Relaxed structures from a DFT study of Bi on In's site in InAl7N8 (Cm)

They can include metastable forms and reference structures, such as a clean host or a free molecule. Learned potentials proposed many of the starting structures, and made any amorphous part.

A periodic cell (Al28BiIn3N32, charge +2), relaxed in r2SCAN:
64
Lattice="-5.0701 6.3149 5.4776 5.0701 6.3149 -5.4776 -5.1002 6.3149 -5.4806" pbc="T T T"
Al -0.011 11.031 -8.145
N -0.738 9.476 -7.45
Al -2.623 9.474 -7.307
Al -2.522 12.629 -7.301
N -0.595 12.629 -7.302
Al -2.622 15.785 -7.306
N -2.975 6.316 -5.465
N 1.946 6.315 -5.45
Al -5.101 9.53 -5.467
N -3.169 9.468 -5.451
In -0.006 9.478 -5.494
N 2.107 9.472 -5.467
In -5.09 12.629 -5.486
N -2.982 12.629 -5.475
Al -5.101 15.731 -5.467
N -3.169 15.791 -5.451
Al -0.019 6.315 -5.443
Al -0.031 12.629 -5.442
N -0.66 7.779 -4.476
Al -2.518 7.942 -4.493
Al 2.472 7.908 -4.51
N -5.759 8.018 -4.459
N -5.758 10.94 -4.463
Al -2.552 11.06 -4.528
N -0.674 11.164 -4.469
Al -2.553 14.198 -4.528
N -5.758 14.319 -4.463
N -5.76 17.242 -4.458
Al 0.004 11.017 -2.763
N -3.184 4.717 -2.713
Al -0.019 4.763 -2.72
N 1.895 4.752 -2.71
Al -5.081 7.913 -2.667
N -3.184 7.913 -2.714
Al -0.019 7.867 -2.72
N 1.896 7.878 -2.709
Al -5.101 11.031 -2.727
N -3.186 11.032 -2.716
Al -5.101 14.229 -2.727
N -3.186 14.228 -2.716
N -0.72 6.315 -1.958
N -5.807 9.469 -1.972
N -0.722 12.63 -1.988
Al -7.557 12.63 -1.88
Al -2.502 3.152 -1.82
N -0.578 3.155 -1.815
Al -2.599 6.315 -1.819
Al -2.501 9.478 -1.82
N -0.578 9.475 -1.815
N -5.657 12.63 -1.807
Al -2.677 12.63 -1.842
N -3.155 6.315 0.026
In -5.077 9.467 -0.016
N -2.964 9.472 0.01
Bi -0.002 12.627 -0.011
Al -2.534 4.741 0.948
Al -2.534 7.889 0.948
N -5.744 7.781 1.008
Al -7.59 11.003 0.984
Al -2.599 11.037 0.967
N -5.731 11.165 1.002
Al -5.066 7.928 2.713
N -3.17 4.757 2.769
N -3.171 7.873 2.769

A periodic cell (Al28BiIn3N32), relaxed in r2SCAN:
64
Lattice="-5.0701 6.3149 5.4776 5.0701 6.3149 -5.4776 -5.1002 6.3149 -5.4806" pbc="T T T"
Al -0.045 11.026 -8.176
N -0.745 9.46 -7.427
Al -2.63 9.461 -7.286
Al -2.513 12.631 -7.278
N -0.593 12.631 -7.282
Al -2.63 15.8 -7.285
N -2.579 6.316 -5.46
In 0.013 9.486 -5.492
N 2.11 9.48 -5.462
In -5.09 12.631 -5.469
Al -0.179 6.316 -5.421
N 1.863 6.316 -5.436
Al -5.134 9.477 -5.421
N -3.174 9.456 -5.43
N -2.981 12.631 -5.45
Al -0.036 12.631 -5.433
Al -5.133 15.785 -5.421
N -3.174 15.806 -5.43
Al -2.465 7.912 -4.492
Al 2.468 7.888 -4.503
N -5.762 10.943 -4.462
Al -2.55 11.049 -4.51
N -0.673 11.158 -4.478
Al -2.55 14.212 -4.51
N -5.762 14.318 -4.462
N -0.598 7.843 -4.406
N -5.83 8.041 -4.419
N -5.83 17.221 -4.42
N -3.192 4.723 -2.709
Al 0.001 4.744 -2.675
N 1.901 4.754 -2.668
Al -5.115 7.921 -2.698
N -3.192 7.908 -2.709
Al 0.001 7.887 -2.675
N 1.9 7.878 -2.668
Al -5.095 11.025 -2.731
N -3.197 11.011 -2.71
Al -0.041 11.069 -2.737
Al -5.094 14.237 -2.731
N -3.197 14.251 -2.711
N -0.831 12.63 -2.049
N -0.723 6.316 -1.944
N -5.815 9.487 -1.949
N -5.605 12.631 -1.867
N -0.581 3.144 -1.789
Al -2.502 3.16 -1.813
Al -2.612 6.316 -1.815
Al -2.502 9.472 -1.813
N -0.581 9.488 -1.789
Al -7.511 12.631 -1.843
Al -2.691 12.631 -1.819
N -3.156 6.316 0.039
In -5.057 9.46 -0.014
N -2.96 9.466 0.015
Bi -10.067 12.631 -0.028
Al -2.539 4.737 0.966
N -5.743 7.788 1
Al -2.538 7.895 0.967
Al -7.535 11.035 0.986
Al -2.602 11.059 0.975
N -5.668 11.104 1.071
Al -5.111 7.878 2.741
N -3.185 4.768 2.781
N -3.185 7.864 2.781

A periodic cell (Al28BiIn3N32, charge -2), relaxed in r2SCAN:
64
Lattice="-5.0701 6.3149 5.4776 5.0701 6.3149 -5.4776 -5.1002 6.3149 -5.4806" pbc="T T T"
Al -0.085 11.046 -8.235
N -0.722 9.456 -7.426
Al -2.607 9.487 -7.322
Al -2.519 12.64 -7.282
N -0.599 12.633 -7.25
Al -2.629 15.808 -7.293
Bi -4.795 6.505 -5.639
N 1.783 6.315 -5.452
In 0.018 9.505 -5.502
N 2.106 9.469 -5.48
In -5.084 12.598 -5.479
Al -0.279 6.33 -5.449
N -3.106 9.516 -5.45
N -2.973 12.655 -5.45
N -3.165 15.816 -5.444
Al -5.157 15.877 -5.413
Al 2.443 7.855 -4.511
Al -2.432 7.961 -4.537
N -5.739 10.877 -4.518
Al -2.525 11.078 -4.521
N -0.649 11.171 -4.473
Al -2.537 14.232 -4.507
N -5.734 14.314 -4.522
N -0.571 7.883 -4.383
N -5.9 8.01 -4.357
N -5.959 17.136 -4.357
N -3.202 7.913 -2.753
Al -5.091 10.998 -2.781
Al -5.088 14.253 -2.781
N -3.217 4.746 -2.737
Al -0.031 4.761 -2.687
N 1.858 4.781 -2.658
Al -5.14 7.901 -2.705
Al -0.005 7.904 -2.656
N 1.881 7.886 -2.655
N -3.206 11.007 -2.743
Al -0.048 11.072 -2.717
N -3.199 14.261 -2.723
N -0.88 12.587 -2.076
N -5.572 12.625 -1.971
N -0.741 6.334 -1.949
N -5.816 9.487 -1.948
Al -7.467 12.672 -1.924
Al -2.518 3.18 -1.84
N -0.628 3.192 -1.826
Al -2.626 6.322 -1.845
Al -2.515 9.482 -1.842
N -0.596 9.494 -1.797
Al -2.714 12.623 -1.81
N -7.418 12.689 -0.063
Al 0 3.019 -0.002
N -3.14 6.316 0.018
In -5.09 9.458 0.005
N -3.006 9.466 -0.042
Al -5.092 6.33 0.064
Al -2.513 4.717 0.934
Al -2.509 7.929 0.912
Al -7.594 11.093 0.932
N -5.729 7.786 1.044
Al -2.62 11.065 0.957
N -5.7 11.104 1.071
N -3.132 7.902 2.7
N -3.173 4.779 2.754
Al -5.085 7.87 2.843

A periodic cell (Al28BiIn3N32, charge -2, atomic moments summing to 1.2 μB), relaxed in r2SCAN:
64
Lattice="-5.0701 6.3149 5.4776 5.0701 6.3149 -5.4776 -5.1002 6.3149 -5.4806" pbc="T T T"
Al -0.054 11.07 -8.242
N -0.738 9.483 -7.45
Al -2.62 9.479 -7.313
Al -2.516 12.64 -7.287
N -0.598 12.64 -7.268
Al -2.62 15.8 -7.312
Bi -4.736 6.326 -5.49
N 1.771 6.325 -5.456
In -0.009 9.513 -5.507
N 2.078 9.484 -5.494
In -5.085 12.64 -5.478
N -2.975 12.639 -5.453
Al -0.283 6.324 -5.449
N -3.146 9.484 -5.448
Al -0.029 12.639 -5.425
N -3.145 15.796 -5.448
Al -5.133 15.882 -5.443
Al -2.471 7.912 -4.522
Al 2.436 7.876 -4.53
N -5.749 10.926 -4.518
Al -2.533 11.063 -4.509
N -0.658 11.176 -4.46
Al -2.534 14.216 -4.509
N -5.75 14.354 -4.519
N -0.592 7.884 -4.395
N -5.926 8.072 -4.407
N -5.926 17.207 -4.407
Al -5.124 7.895 -2.764
Al -5.098 11.014 -2.779
Al -5.098 14.265 -2.78
N -3.183 4.727 -2.719
Al -0.01 4.743 -2.673
N 1.878 4.773 -2.666
N -3.183 7.922 -2.719
Al -0.011 7.906 -2.673
N 1.878 7.877 -2.666
N -3.212 11.008 -2.732
Al -0.042 11.114 -2.678
N -3.212 14.272 -2.732
N -0.903 12.639 -2.067
N -0.73 6.325 -1.953
N -5.808 9.482 -1.971
N -5.583 12.64 -1.977
Al -7.498 12.64 -1.907
Al -2.508 3.163 -1.829
N -0.595 3.154 -1.802
Al -2.617 6.324 -1.836
Al -2.508 9.486 -1.83
N -0.595 9.496 -1.801
Al -2.716 12.64 -1.815
N -7.378 12.64 -0.057
Al -0.034 3.083 0.037
N -3.146 6.324 0.022
In -5.078 9.451 -0.029
N -2.991 9.48 -0.017
Al -2.526 4.722 0.928
Al -2.527 7.928 0.928
Al -2.635 11.088 0.948
N -5.729 7.788 1.018
Al -7.541 11.053 0.956
N -5.661 11.08 1.083
N -3.165 4.761 2.731
N -3.165 7.889 2.731
Al -5.112 7.85 2.8

A periodic cell (Al28BiIn3N32, charge -4), relaxed in r2SCAN:
64
Lattice="-5.0701 6.3149 5.4776 5.0701 6.3149 -5.4776 -5.1002 6.3149 -5.4806" pbc="T T T"
Al -0.045 11.085 -8.252
N -0.73 9.48 -7.428
Al -2.608 9.481 -7.301
Al -2.516 12.631 -7.26
Al -2.609 15.782 -7.301
N -0.597 12.631 -7.232
Bi -4.579 6.317 -5.479
In -0.037 9.493 -5.48
N 2.046 9.463 -5.483
Al -0.282 6.315 -5.422
N 1.725 6.316 -5.44
Al -5.111 9.298 -5.427
N -3.106 9.505 -5.433
In -5.074 12.63 -5.442
N -2.96 12.631 -5.42
N -3.107 15.759 -5.432
Al -5.112 15.962 -5.426
Al -2.513 7.876 -4.519
Al 2.414 7.865 -4.503
N -5.738 10.889 -4.539
Al -2.505 11.062 -4.472
Al -2.505 14.2 -4.472
N -5.738 14.371 -4.539
N -0.631 11.164 -4.431
N -0.607 7.874 -4.347
N -6 8.102 -4.337
N -5.999 17.156 -4.336
Al -5.115 7.862 -2.775
Al -5.109 10.984 -2.792
Al -5.109 14.278 -2.792
N -3.166 4.709 -2.666
N -3.166 7.923 -2.665
N -3.237 10.976 -2.724
N -3.238 14.286 -2.724
Al -0.03 4.725 -2.63
N 1.851 4.774 -2.626
Al -0.03 7.907 -2.63
N 1.85 7.859 -2.625
Al -0.034 11.147 -2.6
N -1.012 12.631 -2.156
N -5.801 9.466 -1.951
N -5.564 12.631 -2.04
N -0.731 6.316 -1.914
Al -7.496 12.631 -1.926
Al -2.51 3.143 -1.802
N -0.601 3.131 -1.775
Al -2.613 6.316 -1.808
Al -2.51 9.489 -1.802
N -0.601 9.501 -1.775
Al -2.76 12.631 -1.816
N -7.255 12.629 -0.108
N -3.131 6.316 0.047
In -5.106 9.453 -0.003
N -3.023 9.484 -0.006
Al -5.085 6.316 0.087
Al -2.516 4.684 0.927
Al -2.515 7.948 0.927
N -5.702 7.782 1.047
Al -7.582 11.07 0.959
Al -2.654 11.082 0.974
N -5.676 11.071 1.131
N -3.142 4.733 2.718
N -3.141 7.9 2.718
Al -5.104 7.8 2.878

A periodic cell (Al28BiIn3N32, charge -3, atomic moments summing to 0.6 μB), relaxed in r2SCAN:
64
Lattice="-5.0701 6.3149 5.4776 5.0701 6.3149 -5.4776 -5.1002 6.3149 -5.4806" pbc="T T T"
Al -0.07 11.068 -8.251
N -0.723 9.473 -7.435
Al -2.604 9.491 -7.324
Al -2.52 12.641 -7.28
Al -2.62 15.799 -7.309
N -0.599 12.637 -7.249
N 1.746 6.319 -5.454
Al -5.101 9.307 -5.459
N -3.1 9.523 -5.454
In -0.012 9.509 -5.495
N 2.073 9.472 -5.496
In -5.079 12.615 -5.472
Al -0.286 6.326 -5.447
N -2.967 12.65 -5.445
N -3.137 15.793 -5.448
Al -5.136 15.925 -5.428
Al -2.479 7.926 -4.546
Al 2.424 7.863 -4.519
N -5.735 10.883 -4.537
Al -2.517 11.077 -4.506
N -0.642 11.179 -4.453
Al -2.524 14.223 -4.5
N -5.732 14.346 -4.541
N -0.593 7.886 -4.375
N -5.961 8.057 -4.359
N -5.981 17.152 -4.355
Al -5.136 7.89 -2.751
Al -5.099 10.996 -2.794
Al -5.098 14.269 -2.795
N -3.195 4.734 -2.721
Al -0.03 4.744 -2.667
N 1.855 4.784 -2.651
N -3.189 7.922 -2.724
Al -0.021 7.91 -2.654
N -3.219 11.002 -2.741
Al -0.04 11.115 -2.665
N -3.216 14.274 -2.732
N 1.861 7.877 -2.649
N -0.936 12.618 -2.089
N -5.809 9.482 -1.956
N -5.57 12.633 -2.012
N -0.739 6.327 -1.943
Al -7.485 12.656 -1.936
Al -2.514 3.166 -1.833
N -0.613 3.162 -1.805
Al -2.622 6.325 -1.84
Al -2.514 9.49 -1.835
N -0.601 9.502 -1.795
Al -2.734 12.633 -1.813
Bi -9.732 12.727 -0.093
N -7.322 12.659 -0.091
N -3.135 6.321 0.021
In -5.097 9.454 -0.005
N -3.014 9.479 -0.037
Al -5.088 6.329 0.068
Al -2.511 4.703 0.918
Al -2.508 7.944 0.906
Al -7.585 11.084 0.93
N -5.718 7.785 1.045
Al -2.639 11.08 0.955
N -5.685 11.087 1.093
N -3.155 4.758 2.721
N -3.133 7.91 2.695
Al -5.089 7.837 2.859

A periodic cell (Al28BiIn3N32, charge -1, atomic moments summing to 0.6 μB), relaxed in r2SCAN:
64
Lattice="-5.0701 6.3149 5.4776 5.0701 6.3149 -5.4776 -5.1002 6.3149 -5.4806" pbc="T T T"
Al -0.06 11.049 -8.17
N -0.742 9.47 -7.416
Al -2.627 9.468 -7.28
Al -2.515 12.636 -7.265
Al -2.621 15.799 -7.29
N -0.595 12.637 -7.247
In 0.008 9.497 -5.476
N 2.101 9.481 -5.473
In -5.089 12.65 -5.459
Al -0.263 6.319 -5.423
N 1.809 6.323 -5.437
Al -5.139 9.415 -5.409
N -3.162 9.463 -5.426
N -2.979 12.63 -5.436
Al -0.026 12.634 -5.41
N -3.143 15.791 -5.428
Al -5.121 15.88 -5.432
Al -2.477 7.907 -4.503
Al 2.463 7.875 -4.503
N -5.746 10.935 -4.485
Al -2.541 11.051 -4.499
Al -2.539 14.211 -4.505
N -5.748 14.365 -4.484
N -0.602 7.863 -4.387
N -5.879 8.03 -4.39
N -0.663 11.167 -4.449
N -5.872 17.266 -4.372
N -3.198 4.732 -2.717
Al -0.001 4.744 -2.653
Al -5.135 7.908 -2.717
N -3.203 7.906 -2.713
Al -0.008 7.892 -2.663
N 1.886 7.875 -2.652
Al -5.089 11.019 -2.75
N -3.198 11.012 -2.709
Al -0.033 11.082 -2.684
Al -5.092 14.261 -2.749
N -3.203 14.265 -2.716
N 1.89 4.762 -2.648
N -0.869 12.66 -2.07
N -0.729 6.318 -1.934
N -5.806 9.49 -1.948
Al -7.483 12.624 -1.877
N -5.585 12.639 -1.921
N -0.589 3.149 -1.783
Al -2.507 3.164 -1.816
Al -2.616 6.322 -1.818
Al -2.508 9.472 -1.815
N -0.601 9.479 -1.793
Al -2.714 12.643 -1.804
Bi -9.944 12.551 -0.128
N -3.144 6.324 0.042
In -5.054 9.461 -0.015
N -2.961 9.483 0.016
N -7.49 12.623 -0.009
Al -2.521 4.727 0.951
N -5.732 7.794 1.009
Al -2.524 7.917 0.959
Al -7.521 11.024 0.975
Al -2.618 11.091 0.981
N -5.655 11.086 1.097
N -3.161 4.761 2.753
Al -5.115 7.888 2.759
N -3.177 7.869 2.774

A periodic cell (Al28BiIn3N32, charge +1, atomic moments summing to 0.7 μB), relaxed in r2SCAN:
64
Lattice="-5.0701 6.3149 5.4776 5.0701 6.3149 -5.4776 -5.1002 6.3149 -5.4806" pbc="T T T"
Al -0.025 11.028 -8.153
N -0.741 9.469 -7.428
Al -2.626 9.47 -7.288
Al -2.516 12.631 -7.283
N -0.593 12.631 -7.284
Al -2.626 15.791 -7.288
In 0.004 9.473 -5.485
N 2.11 9.475 -5.456
In -5.086 12.631 -5.472
N -2.977 12.631 -5.455
N -2.848 6.316 -5.447
Al -0.036 6.316 -5.424
N 1.931 6.316 -5.437
Al -5.115 9.504 -5.434
N -3.169 9.464 -5.433
Al -0.034 12.631 -5.43
Al -5.115 15.758 -5.434
N -3.169 15.797 -5.433
Al -2.503 7.924 -4.485
Al 2.489 7.905 -4.494
N -5.76 10.946 -4.454
Al -2.55 11.054 -4.512
N -0.672 11.155 -4.472
Al -2.55 14.208 -4.512
N -5.76 14.315 -4.454
N -0.637 7.792 -4.444
N -5.785 8.041 -4.423
N -5.786 17.22 -4.422
N -3.185 4.719 -2.7
Al -0.013 4.757 -2.695
N 1.896 4.755 -2.685
Al -5.095 7.918 -2.675
N -3.185 7.913 -2.7
Al -0.013 7.875 -2.695
N 1.896 7.877 -2.685
Al -5.102 11.028 -2.718
N -3.195 11.023 -2.706
Al -0.015 11.042 -2.748
Al -5.102 14.233 -2.718
N -3.195 14.239 -2.706
N -0.782 12.631 -2.051
N -5.811 9.478 -1.951
N -0.721 6.316 -1.944
Al -2.501 3.156 -1.809
N -0.579 3.151 -1.798
Al -2.605 6.316 -1.807
Al -2.501 9.476 -1.808
N -0.579 9.48 -1.797
Al -7.542 12.631 -1.845
N -5.636 12.631 -1.809
Al -2.672 12.631 -1.835
N -3.156 6.316 0.041
In -5.066 9.473 -0.007
N -2.96 9.472 0.021
Bi -10.141 12.631 -0.025
Al -2.536 4.74 0.965
N -5.742 7.791 1.006
Al -2.536 7.891 0.965
Al -7.573 11.023 0.993
Al -2.581 11.041 0.983
N -5.708 11.155 1.034
Al -5.085 7.904 2.73
N -3.175 4.763 2.783
N -3.175 7.869 2.783

A periodic cell (Al56BiIn7N64, charge +2), relaxed in r2SCAN:
128
Lattice="-10.1702 -6.3149 -0.003 10.1702 -6.3149 0.003 0.0301 -6.3149 10.9582" pbc="T T T"
N -2.963 -9.47 0.009
N 1.933 -9.473 0.03
Al 0.002 -9.421 0.013
N -8.067 -6.317 0.01
Al -5.081 -6.314 0.036
N -3.145 -6.315 0.028
In 0.018 -6.315 0.002
N 2.127 -6.315 0.008
Al 5.045 -6.315 0.039
N 7.036 -6.315 0.032
Bi 10.153 -6.306 0.004
N -2.963 -3.159 0.009
Al 0.002 -3.213 0.013
N 1.932 -3.156 0.03
Al -2.606 -11.037 0.969
Al 2.571 -11.006 0.989
N -0.664 -10.927 1.02
N -0.655 -8.009 1.02
Al -7.596 -7.94 0.986
Al -2.536 -7.891 0.963
Al 2.56 -7.881 0.966
Al 7.565 -7.908 0.972
N -5.744 -7.771 1.009
N 4.441 -7.785 1.021
N -5.747 -4.857 1.01
N 4.44 -4.844 1.02
Al -2.537 -4.738 0.963
Al 2.56 -4.748 0.966
N -0.656 -4.622 1.021
N -0.662 -1.702 1.018
Al 0.011 -14.233 2.816
N -3.179 -11.068 2.768
Al 0.011 -11.027 2.815
N 1.908 -11.033 2.767
N -8.263 -7.912 2.763
Al -5.088 -7.872 2.762
N -3.176 -7.875 2.764
Al 0.002 -7.907 2.763
N 1.914 -7.912 2.765
Al 5.071 -7.876 2.772
N 6.993 -7.876 2.771
Al -5.089 -4.757 2.761
N -3.177 -4.754 2.764
Al 5.07 -4.753 2.771
Al 0.002 -4.724 2.764
N 1.913 -4.718 2.765
N -0.713 -9.471 3.516
N -5.794 -6.315 3.521
N 4.377 -6.315 3.529
N -0.713 -3.159 3.517
Al -2.499 -12.629 3.662
N -0.571 -12.63 3.656
Al 2.499 -12.63 3.666
Al -7.572 -9.482 3.664
N -5.656 -9.468 3.663
Al -2.605 -9.468 3.659
Al 2.598 -9.462 3.667
N 4.514 -9.476 3.666
Al 7.565 -9.477 3.663
Al -2.494 -6.315 3.657
N -0.57 -6.315 3.664
Al 2.491 -6.315 3.657
In -5.061 -12.63 5.477
N -2.949 -12.63 5.487
Al -0.005 -12.63 5.525
N 1.942 -12.63 5.507
N -8.043 -9.473 5.487
Al -5.092 -9.473 5.516
N -3.14 -9.472 5.507
In 0.019 -9.47 5.475
N 2.128 -9.472 5.491
Al 5.078 -9.47 5.519
N 7.03 -9.473 5.511
In -5.066 -6.315 5.477
N -2.954 -6.315 5.487
Al -0.003 -6.314 5.51
N 1.944 -6.315 5.508
In 0.018 -3.161 5.476
Al -2.52 -14.207 6.434
Al 2.567 -14.209 6.436
Al -7.599 -11.051 6.422
Al -2.52 -11.052 6.434
Al 2.567 -11.051 6.436
Al 7.641 -11.052 6.431
Al -2.53 -7.893 6.428
Al 2.57 -7.894 6.425
N -0.64 -14.099 6.494
N -0.64 -11.16 6.494
N -5.726 -10.94 6.495
N 4.443 -10.937 6.493
N -5.727 -8.008 6.491
N 4.443 -8.004 6.498
N -0.648 -7.775 6.495
N -0.647 -4.855 6.497
Al 0.031 -17.335 8.202
N -3.157 -14.226 8.246
Al 0.016 -14.182 8.231
N 1.928 -14.191 8.247
N -8.244 -11.069 8.246
Al 0.016 -11.077 8.231
N 1.928 -11.069 8.247
Al -5.069 -11.031 8.231
N -3.157 -11.034 8.246
Al 5.086 -11.029 8.232
N 7.009 -11.031 8.246
Al -5.085 -7.915 8.229
N -3.162 -7.914 8.243
Al 0.031 -7.926 8.199
N 1.926 -7.876 8.249
Al 5.101 -7.913 8.234
N -0.685 -12.63 9.007
N -5.772 -9.476 9.001
N 4.398 -9.469 9.004
N -0.695 -6.317 8.991
Al -2.478 -15.783 9.131
N -0.55 -15.79 9.148
Al 2.517 -15.779 9.129
Al -7.534 -12.63 9.078
Al -2.573 -12.63 9.131
Al 2.618 -12.63 9.133
N 4.545 -12.629 9.148
Al 7.513 -12.63 9.122
Al -2.479 -9.476 9.131
N -0.55 -9.469 9.148
Al 2.518 -9.481 9.129
N -5.641 -12.629 9.154
In -5.049 -15.781 10.951
In -5.048 -9.478 10.951

A periodic cell (Al56BiIn7N64), relaxed in r2SCAN:
128
Lattice="-10.1702 -6.3149 -0.003 10.1702 -6.3149 0.003 0.0301 -6.3149 10.9582" pbc="T T T"
N -2.971 -9.473 0.001
Al -0.039 -9.459 0.046
N 1.919 -9.484 0.039
N -7.689 -6.314 0.009
Al -5.217 -6.315 0.044
N -3.189 -6.315 0.03
N 2.107 -6.315 0.011
Al 5.038 -6.315 0.044
N 6.994 -6.315 0.029
N -2.972 -3.157 0.002
Al -0.04 -3.171 0.046
N 1.919 -3.145 0.039
Al -2.583 -11.045 0.966
Al 2.628 -11.034 0.977
N -0.676 -8 1.017
Al -7.543 -7.91 0.974
Al -2.564 -7.886 0.956
Al 2.534 -7.893 0.962
Al 7.586 -7.9 0.97
N 4.412 -7.779 1.022
N 4.411 -4.851 1.021
Al -2.564 -4.744 0.956
Al 2.534 -4.736 0.962
N -0.676 -4.631 1.017
N -0.721 -10.899 1.056
N -5.676 -7.833 1.053
N -5.676 -4.796 1.053
N -0.723 -1.733 1.058
N -3.2 -11.072 2.775
Al 5.103 -11.061 2.788
Al -0.011 -11.028 2.776
N 1.907 -11.036 2.761
N -8.264 -7.909 2.757
Al -5.067 -7.883 2.785
N -3.162 -7.878 2.782
Al -0.019 -7.912 2.757
N 1.897 -7.913 2.768
Al 5.057 -7.876 2.767
N 6.97 -7.873 2.779
Al 10.158 -7.917 2.779
N -3.163 -4.752 2.782
Al 5.058 -4.753 2.766
Al -0.02 -4.718 2.757
N 1.897 -4.716 2.768
N -0.712 -9.472 3.529
N -5.792 -6.315 3.525
N 4.36 -6.315 3.529
N -0.712 -3.158 3.529
Al -2.504 -12.63 3.658
N -0.578 -12.63 3.667
Al 2.49 -12.63 3.654
Al -7.581 -9.473 3.656
N -5.663 -9.474 3.677
Al -2.599 -9.478 3.659
Al 2.589 -9.471 3.659
N 4.507 -9.47 3.68
Al 7.571 -9.467 3.662
Al -2.49 -6.315 3.665
N -0.573 -6.315 3.664
Al 2.474 -6.315 3.656
In 0.02 -15.78 5.477
N -2.958 -12.63 5.489
Al -0.014 -12.63 5.52
N 1.937 -12.63 5.507
In 5.098 -12.63 5.486
N -8.042 -9.472 5.487
Al -5.101 -9.475 5.519
N -3.15 -9.474 5.508
In 0.02 -9.48 5.477
N 2.128 -9.473 5.49
Al 5.069 -9.469 5.522
N 7.021 -9.47 5.511
N -2.962 -6.315 5.493
Al -0.017 -6.315 5.508
N 1.934 -6.315 5.509
In 5.1 -6.315 5.478
Al -2.525 -14.208 6.436
Al 2.551 -14.21 6.44
Al -7.614 -11.051 6.434
Al -2.525 -11.051 6.436
Al 7.637 -11.05 6.439
Al 2.551 -11.049 6.44
Al -2.534 -7.894 6.436
Al 2.555 -7.893 6.437
N -0.647 -14.093 6.498
N -0.648 -11.166 6.499
N -5.737 -10.939 6.492
N 4.427 -10.937 6.494
N -5.744 -8.007 6.491
N 4.433 -8.005 6.495
N -0.654 -7.789 6.471
N -0.654 -4.841 6.472
N -3.155 -14.233 8.241
Al -0.005 -14.19 8.242
Al 5.065 -14.233 8.235
N -8.262 -11.081 8.245
Al -0.005 -11.07 8.242
Al -5.063 -11.025 8.223
N -3.155 -11.026 8.241
Al 5.066 -11.026 8.235
N 6.972 -11.021 8.239
N -3.198 -7.924 8.236
Al -0.013 -7.878 8.208
N 1.908 -7.863 8.248
Al 5.108 -7.919 8.226
Al -0.013 -4.751 8.207
N 1.911 -14.194 8.25
N 1.911 -11.065 8.25
N -0.805 -6.314 8.881
N -0.708 -12.63 9.005
N -5.798 -9.481 8.999
N 4.372 -9.463 9.002
Al -2.486 -15.793 9.131
N -0.562 -15.796 9.148
Al 2.486 -15.797 9.14
Al -7.492 -12.629 9.108
N -5.588 -12.63 9.09
Al -2.606 -12.63 9.146
Al 2.593 -12.629 9.138
N 4.514 -12.63 9.147
Al 7.518 -12.629 9.113
Al -2.486 -9.467 9.131
N -0.562 -9.463 9.148
Al 2.486 -9.462 9.14
In 5.125 -15.765 10.943
Bi -10.035 -12.632 10.912
In 5.126 -9.495 10.943
In 0.026 -12.63 10.956
